Relaxed structures from a DFT study of interstitial Si in Mo3Si (Pm-3n)

They can include metastable forms and reference structures, such as a clean host or a free molecule. Learned potentials proposed many of the starting structures, and made any amorphous part.

A periodic cell (Mo96Si33), relaxed in r2SCAN:
129
Lattice="9.7678 9.7678 0 9.7678 0 9.7678 9.7678 0 -9.7678" pbc="T T T"
Si 14.661 4.891 -9.761
Mo 10.981 0.029 -7.308
Si 12.22 2.456 -7.325
Mo 13.439 4.891 -7.319
Mo 15.882 4.89 -7.32
Si 17.108 7.332 -7.313
Mo 18.226 9.764 -7.06
Mo 14.662 2.449 -6.099
Mo 14.666 7.324 -6.103
Mo 19.547 7.335 -6.105
Mo 9.77 2.476 -6.039
Si 4.893 0.008 -4.877
Si 14.661 0.008 -4.877
Mo 12.217 1.227 -4.889
Mo 12.228 3.666 -4.883
Mo 17.103 3.67 -4.878
Si 9.777 4.891 -4.877
Si 14.667 4.885 -4.884
Si 19.545 4.891 -4.877
Mo 12.23 6.108 -4.888
Mo 17.102 6.113 -4.878
Mo 21.989 8.551 -4.885
Si 9.808 0 -4.826
Mo 7.312 1.237 -4.824
Mo 17.089 8.544 -4.836
Mo 14.661 2.45 -3.656
Mo 14.671 7.322 -3.66
Mo 19.547 7.326 -3.66
Mo 9.772 2.434 -3.635
Mo 3.731 0.001 -2.462
Mo 11.007 4.837 -2.458
Si 12.255 7.297 -2.472
Mo 6.135 0.003 -2.421
Mo 8.564 0.006 -2.43
Mo 11.004 0 -2.433
Mo 13.443 0.005 -2.443
Mo 15.888 0.005 -2.434
Si 7.325 2.446 -2.413
Si 12.215 2.427 -2.445
Si 17.096 2.444 -2.436
Mo 8.545 4.849 -2.449
Mo 13.444 4.881 -2.447
Mo 15.886 4.886 -2.445
Mo 18.325 4.881 -2.434
Mo 20.769 4.884 -2.439
Si 17.125 7.324 -2.432
Si 21.99 7.33 -2.439
Mo 9.764 7.072 -1.313
Mo 4.882 2.448 -1.213
Mo 9.775 2.444 -1.206
Mo 14.619 2.463 -1.225
Mo 19.523 2.462 -1.198
Mo 14.715 7.311 -1.223
Mo 19.552 7.336 -1.221
Mo 24.436 7.33 -1.218
Si 10.369 9.181 -0.584
Si 4.945 0.039 0.014
Si 9.777 0.008 0.007
Mo 2.462 1.212 -0.015
Mo 7.337 1.235 0.014
Mo 12.213 1.22 0.005
Mo 16.841 1.327 -0.005
Mo 12.204 3.649 0.002
Mo 7.327 3.674 0.009
Mo 17.076 3.73 0.013
Mo 21.985 3.664 0.004
Si 9.769 4.839 0.038
Si 14.661 4.891 0.007
Si 19.552 4.944 -0.025
Mo 7.336 6.119 0.01
Mo 12.245 6.053 0
Mo 17.117 6.134 0.011
Mo 21.994 6.109 0.004
Mo 12.48 8.456 0.018
Mo 21.984 8.548 -0.001
Mo 17.108 8.562 0.008
Mo 26.859 8.571 0.028
Si 24.376 9.744 -0.001
Si 18.953 0.601 0.597
Mo 9.769 2.447 1.234
Mo 4.885 2.453 1.231
Mo 14.606 2.472 1.236
Mo 9.798 7.321 1.211
Mo 14.703 7.32 1.238
Mo 19.546 7.339 1.22
Mo 24.439 7.335 1.226
Mo 19.556 2.711 1.326
Mo 3.665 0.01 2.447
Mo 8.55 0.015 2.446
Mo 10.99 0.009 2.443
Mo 13.418 0.012 2.434
Si 12.196 2.459 2.445
Mo 10.996 4.902 2.447
Si 12.225 7.338 2.45
Si 21.996 7.337 2.427
Mo 6.11 0.01 2.456
Mo 15.822 0.015 2.475
Si 7.332 2.453 2.452
Si 17.066 2.486 2.485
Mo 8.552 4.899 2.452
Mo 13.435 4.897 2.458
Mo 15.878 4.902 2.46
Mo 18.315 4.946 2.471
Mo 20.776 4.934 2.462
Si 17.106 7.356 2.458
Mo 19.549 7.348 3.648
Mo 9.774 2.457 3.673
Mo 14.65 2.461 3.674
Mo 14.66 7.332 3.669
Si 9.746 0.015 4.839
Mo 12.232 1.239 4.849
Mo 22.009 8.546 4.837
Mo 7.332 1.232 4.898
Mo 12.22 3.67 4.891
Mo 17.091 3.675 4.901
Si 14.654 4.898 4.897
Mo 12.218 6.113 4.892
Mo 17.094 6.117 4.896
Mo 17.105 8.556 4.902
Mo 9.774 2.448 6.118
Mo 14.655 2.458 6.116
Mo 14.659 7.334 6.112
Mo 19.552 7.307 6.052
Mo 11.095 0.019 7.073
Si 12.213 2.45 7.327
Mo 13.439 4.893 7.333
Mo 15.882 4.892 7.332
Si 17.101 7.327 7.338
Mo 18.34 9.754 7.322

A periodic cell (Mo96Si33), relaxed in r2SCAN:
129
Lattice="9.7678 9.7678 0 9.7678 0 9.7678 9.7678 0 -9.7678" pbc="T T T"
Mo 10.937 0.008 -7.356
Si 12.199 2.436 -7.35
Mo 13.418 4.871 -7.351
Mo 15.853 4.871 -7.353
Si 17.153 7.226 -7.332
Mo 18.204 9.749 -7.301
Mo 14.646 2.445 -6.137
Mo 9.8 2.454 -6.09
Mo 19.521 7.323 -6.118
Mo 14.685 7.381 -6.141
Mo 12.22 1.235 -4.901
Mo 12.231 3.674 -4.91
Mo 17.085 3.657 -4.905
Si 14.657 4.894 -4.923
Si 19.498 4.894 -4.899
Mo 12.219 6.105 -4.915
Mo 17.081 6.1 -4.894
Mo 21.98 8.555 -4.906
Si 19.626 9.725 -4.91
Mo 17.15 8.534 -4.812
Si 14.471 9.622 -4.652
Mo 7.655 1.192 -4.591
Mo 14.652 2.447 -3.699
Mo 14.657 7.282 -3.665
Mo 19.538 7.318 -3.661
Mo 9.858 2.474 -3.64
Si 12.241 2.449 -2.454
Si 17.083 2.435 -2.464
Mo 8.556 4.875 -2.476
Mo 10.997 4.896 -2.468
Mo 13.431 4.889 -2.469
Mo 15.869 4.882 -2.46
Mo 18.306 4.879 -2.455
Si 12.207 7.333 -2.468
Si 21.973 7.319 -2.466
Mo 23.199 9.763 -2.498
Mo 25.65 9.76 -2.497
Si 7.323 2.471 -2.384
Mo 20.741 4.88 -2.45
Si 17.096 7.312 -2.435
Mo 18.364 9.737 -2.354
Mo 13.417 9.764 -2.396
Mo 15.915 9.752 -2.383
Mo 20.776 9.761 -2.447
Mo 4.874 2.421 -1.274
Mo 14.657 2.45 -1.256
Mo 9.771 7.316 -1.259
Mo 24.411 7.287 -1.288
Mo 9.783 2.446 -1.223
Mo 19.52 2.436 -1.242
Mo 14.641 7.329 -1.228
Mo 19.541 7.312 -1.224
Si 14.574 0.019 -0.154
Mo 7.324 6.064 -0.059
Mo 26.902 8.492 -0.144
Si 4.875 0.013 0.006
Si 19.505 0 -0.002
Mo 2.416 1.222 -0.017
Mo 7.337 1.208 0.003
Mo 12.211 1.228 -0.03
Mo 17.077 1.207 -0.044
Mo 7.325 3.643 -0.01
Mo 12.201 3.685 -0.028
Mo 17.076 3.667 -0.039
Mo 21.964 3.655 -0.029
Si 9.763 4.884 -0.028
Si 14.642 4.902 -0.03
Si 19.523 4.873 -0.011
Mo 12.194 6.122 -0.033
Mo 17.093 6.111 -0.013
Mo 21.964 6.089 -0.032
Mo 17.096 8.538 0.009
Mo 21.974 8.532 -0.031
Mo 12.185 8.555 -0.015
Si 19.559 9.765 0.024
Mo 24.375 7.222 1.137
Mo 4.869 2.443 1.19
Mo 9.756 2.444 1.208
Mo 19.529 2.436 1.204
Mo 14.61 2.508 1.181
Mo 9.757 7.321 1.186
Mo 19.547 7.324 1.209
Mo 14.639 7.359 1.192
Si 25.638 9.179 1.766
Si 17.191 2.587 2.332
Mo 3.639 0.011 2.42
Mo 6.1 0.004 2.421
Mo 8.555 0.001 2.429
Mo 13.503 0.038 2.38
Si 7.312 2.43 2.429
Si 12.122 2.442 2.383
Mo 8.534 4.861 2.415
Mo 10.959 4.903 2.413
Mo 18.305 4.911 2.421
Mo 20.751 4.888 2.42
Mo 13.371 4.998 2.381
Mo 15.827 4.951 2.407
Si 17.092 7.345 2.429
Si 21.999 7.344 2.423
Si 12.173 7.372 2.419
Mo 20.792 9.76 2.424
Mo 15.793 0.924 3.486
Mo 14.359 2.807 3.582
Mo 14.633 7.349 3.625
Mo 19.543 7.323 3.64
Mo 9.751 2.448 3.651
Si 4.888 0.012 4.84
Mo 17.054 3.611 4.845
Mo 17.091 6.079 4.84
Si 9.762 0 4.852
Mo 7.323 1.215 4.858
Mo 12.166 1.252 4.873
Mo 12.121 3.7 4.89
Si 19.526 4.878 4.859
Si 14.644 4.973 4.904
Mo 12.186 6.122 4.863
Mo 17.099 8.54 4.856
Mo 21.941 8.545 4.866
Mo 14.678 2.412 6.02
Mo 9.742 2.439 6.093
Mo 14.642 7.341 6.059
Mo 19.534 7.314 6.075
Mo 10.976 -0.001 7.314
Si 12.21 2.438 7.301
Mo 13.411 4.869 7.298
Mo 15.868 4.867 7.288
Si 17.092 7.294 7.252
Mo 18.315 9.764 7.277
Si 14.642 4.837 9.717

A periodic cell (Mo96Si33), relaxed in r2SCAN:
129
Lattice="9.7678 9.7678 0 9.7678 0 9.7678 9.7678 0 -9.7678" pbc="T T T"
Si 14.687 4.918 -9.739
Mo 8.521 0.029 -7.315
Mo 10.99 0.015 -7.269
Si 12.224 2.451 -7.288
Mo 13.438 4.897 -7.286
Mo 15.871 4.904 -7.301
Si 17.084 7.355 -7.318
Mo 9.766 2.435 -6.07
Mo 14.647 2.45 -6.088
Mo 14.63 7.321 -6.063
Mo 19.517 7.342 -6.079
Si 9.744 0.011 -4.863
Mo 12.2 1.224 -4.859
Mo 12.206 3.662 -4.853
Mo 17.082 3.666 -4.901
Si 9.764 4.852 -4.868
Si 19.52 4.881 -4.852
Mo 12.212 6.096 -4.853
Mo 17.082 6.11 -4.864
Mo 21.961 8.554 -4.864
Si 24.397 9.765 -4.882
Mo 7.308 1.209 -4.835
Si 14.65 4.881 -4.849
Mo 17.079 8.543 -4.838
Si 14.609 9.766 -4.808
Mo 9.76 2.441 -3.626
Mo 14.612 2.433 -3.648
Mo 14.631 7.323 -3.628
Mo 19.521 7.353 -3.647
Si 16.967 2.582 -2.607
Mo 25.613 9.722 -2.498
Mo 8.527 0.002 -2.416
Mo 10.967 0.007 -2.419
Mo 13.41 0.013 -2.425
Si 7.325 2.435 -2.399
Si 12.203 2.437 -2.404
Mo 8.548 4.873 -2.421
Mo 10.988 4.863 -2.412
Mo 13.42 4.874 -2.408
Mo 15.863 4.9 -2.414
Mo 18.339 4.926 -2.426
Mo 20.788 4.98 -2.447
Si 12.193 7.334 -2.412
Si 17.08 7.326 -2.408
Si 21.977 7.364 -2.423
Mo 13.389 9.767 -2.393
Mo 15.852 9.761 -2.413
Mo 9.756 2.446 -1.186
Mo 14.649 2.421 -1.18
Mo 4.897 2.461 -1.179
Mo 9.767 7.29 -1.23
Mo 14.64 7.312 -1.194
Mo 19.53 7.343 -1.207
Mo 24.402 7.336 -1.202
Mo 19.869 2.76 -1.148
Mo 18.088 1.219 -0.968
Si 4.896 -0.001 0.015
Si 9.739 0.013 0.016
Mo 7.317 1.224 0.024
Mo 12.175 1.239 0.034
Mo 2.505 1.269 0.041
Mo 7.325 3.682 0.026
Mo 12.178 3.672 0.03
Si 9.748 4.889 0.029
Si 14.659 4.861 0.025
Mo 12.205 6.105 0.027
Mo 17.074 6.064 0.02
Mo 21.984 6.133 0.034
Mo 7.321 6.152 0.035
Mo 12.245 8.549 0.027
Mo 17.082 8.533 0.016
Mo 21.938 8.557 0.031
Mo 26.823 8.641 -0.018
Si 24.291 9.702 0.008
Mo 17.127 3.573 0.052
Mo 22.08 3.721 0.062
Si 19.521 4.978 0.067
Si 9.957 9.628 0.146
Si 16.457 1.224 0.647
Mo 9.755 7.313 1.246
Mo 14.642 7.311 1.238
Mo 19.525 7.337 1.239
Mo 4.905 2.453 1.256
Mo 9.754 2.455 1.256
Mo 14.526 2.488 1.305
Mo 19.61 2.496 1.263
Mo 24.402 7.332 1.261
Si 7.326 2.449 2.446
Si 17.08 7.298 2.421
Mo 15.853 9.763 2.436
Mo 18.288 9.755 2.444
Mo 13.376 0 2.506
Si 12.148 2.449 2.5
Mo 8.535 4.903 2.469
Mo 10.969 4.893 2.479
Mo 13.404 4.895 2.478
Mo 15.848 4.883 2.475
Mo 18.311 4.879 2.474
Mo 20.768 4.893 2.475
Si 12.191 7.334 2.459
Si 21.965 7.33 2.475
Mo 13.43 9.766 2.462
Mo 20.723 9.766 2.455
Si 17.1 2.513 2.583
Mo 25.571 9.729 2.581
Mo 9.734 2.449 3.72
Mo 14.603 2.448 3.733
Mo 14.628 7.319 3.671
Mo 19.527 7.309 3.67
Si 9.793 0.001 4.823
Mo 7.3 1.179 4.837
Mo 17.046 8.494 4.797
Mo 12.182 1.224 4.927
Mo 12.184 3.681 4.918
Mo 17.078 3.659 4.938
Si 14.634 4.886 4.911
Mo 12.194 6.12 4.896
Mo 17.075 6.083 4.892
Mo 21.959 8.535 4.924
Mo 19.556 7.237 6.09
Mo 14.633 7.323 6.108
Mo 9.733 2.409 6.192
Mo 14.654 2.449 6.153
Mo 18.255 9.459 7.005
Si 12.285 2.447 7.317
Mo 13.439 4.907 7.349
Mo 10.916 0.038 7.377
Mo 15.87 4.879 7.352
Si 17.042 7.239 7.355
